Relaxed crystal structures

MgTeO3 (P63mc), relaxed in r2SCAN+rVV10:
{"group": "P6_3mc", "cell": {"a": 5.569, "c": 5.367}, "sites": [["Mg", "2a", 0, 0, 0], ["Te", "2b", "1/3", "2/3", 0.0819], ["O", "6c", 0.1634, 0.8366, 0.2494]]}

Ti(TeO3)2 (P21), relaxed in r2SCAN+rVV10:
{"group": "P2_1", "cell": {"a": 5.405, "b": 4.958, "c": 10.792, "beta": 119.83}, "sites": [["Ti", "2a", 0.0108, 0, 0.2444], ["Te", "2a", 0.6979, 0.9718, 0.4376], ["Te", "2a", 0.3751, 0.4469, 0.1045], ["O", "2a", 0.3473, 0.7767, 0.3595], ["O", "2a", 0.8972, 0.7918, 0.0744], ["O", "2a", 0.8018, 0.7912, 0.3128], ["O", "2a", 0.6792, 0.2309, 0.1218], ["O", "2a", 0.1038, 0.2224, 0.4147], ["O", "2a", 0.2865, 0.2166, 0.2152]]}

Si(TeO3)2 (P21), relaxed in r2SCAN+rVV10:
{"group": "P2_1", "cell": {"a": 5.164, "b": 4.964, "c": 10.264, "beta": 119.99}, "sites": [["Si", "2a", 0.0123, 0, 0.2465], ["Te", "2a", 0.6973, 0.9736, 0.4396], ["Te", "2a", 0.3735, 0.4382, 0.1044], ["O", "2a", 0.3265, 0.7838, 0.3487], ["O", "2a", 0.9024, 0.7917, 0.0868], ["O", "2a", 0.8102, 0.801, 0.3085], ["O", "2a", 0.6914, 0.2081, 0.1271], ["O", "2a", 0.115, 0.1997, 0.4136], ["O", "2a", 0.2582, 0.1995, 0.21]]}

Ti(TeO3)2 (P3), relaxed in r2SCAN+rVV10:
{"group": "P3", "cell": {"a": 5.507, "c": 4.697}, "sites": [["Ti", "1a", 0, 0, 0], ["Te", "1b", "1/3", "2/3", 1.0021], ["Te", "1c", "2/3", "1/3", 0.45], ["O", "3d", 0.2196, 0.3367, 0.7811], ["O", "3d", 0.7652, 0.6603, 0.2369]]}

MgTeO3 (R3c), relaxed in r2SCAN+rVV10:
{"group": "R3c", "cell": {"a": 5.343, "c": 15.883}, "sites": [["Mg", "6a", 0, 0, 0.01], ["Te", "6a", 0, 0, 0.2945], ["O", "18b", 0.3244, -0.006, 0.2432]]}

Ti(TeO3)2 (P21), relaxed in r2SCAN:
{"group": "P2_1", "cell": {"a": 5.414, "b": 5.226, "c": 10.759, "beta": 120.02}, "sites": [["Ti", "2a", 0.0127, 0, 0.2448], ["Te", "2a", 0.7032, 0.9613, 0.4412], ["Te", "2a", 0.382, 0.4254, 0.1065], ["O", "2a", 0.3475, 0.7871, 0.3606], ["O", "2a", 0.8995, 0.7974, 0.0754], ["O", "2a", 0.8043, 0.8019, 0.313], ["O", "2a", 0.679, 0.2184, 0.1185], ["O", "2a", 0.1008, 0.2186, 0.4134], ["O", "2a", 0.2895, 0.2079, 0.2163]]}
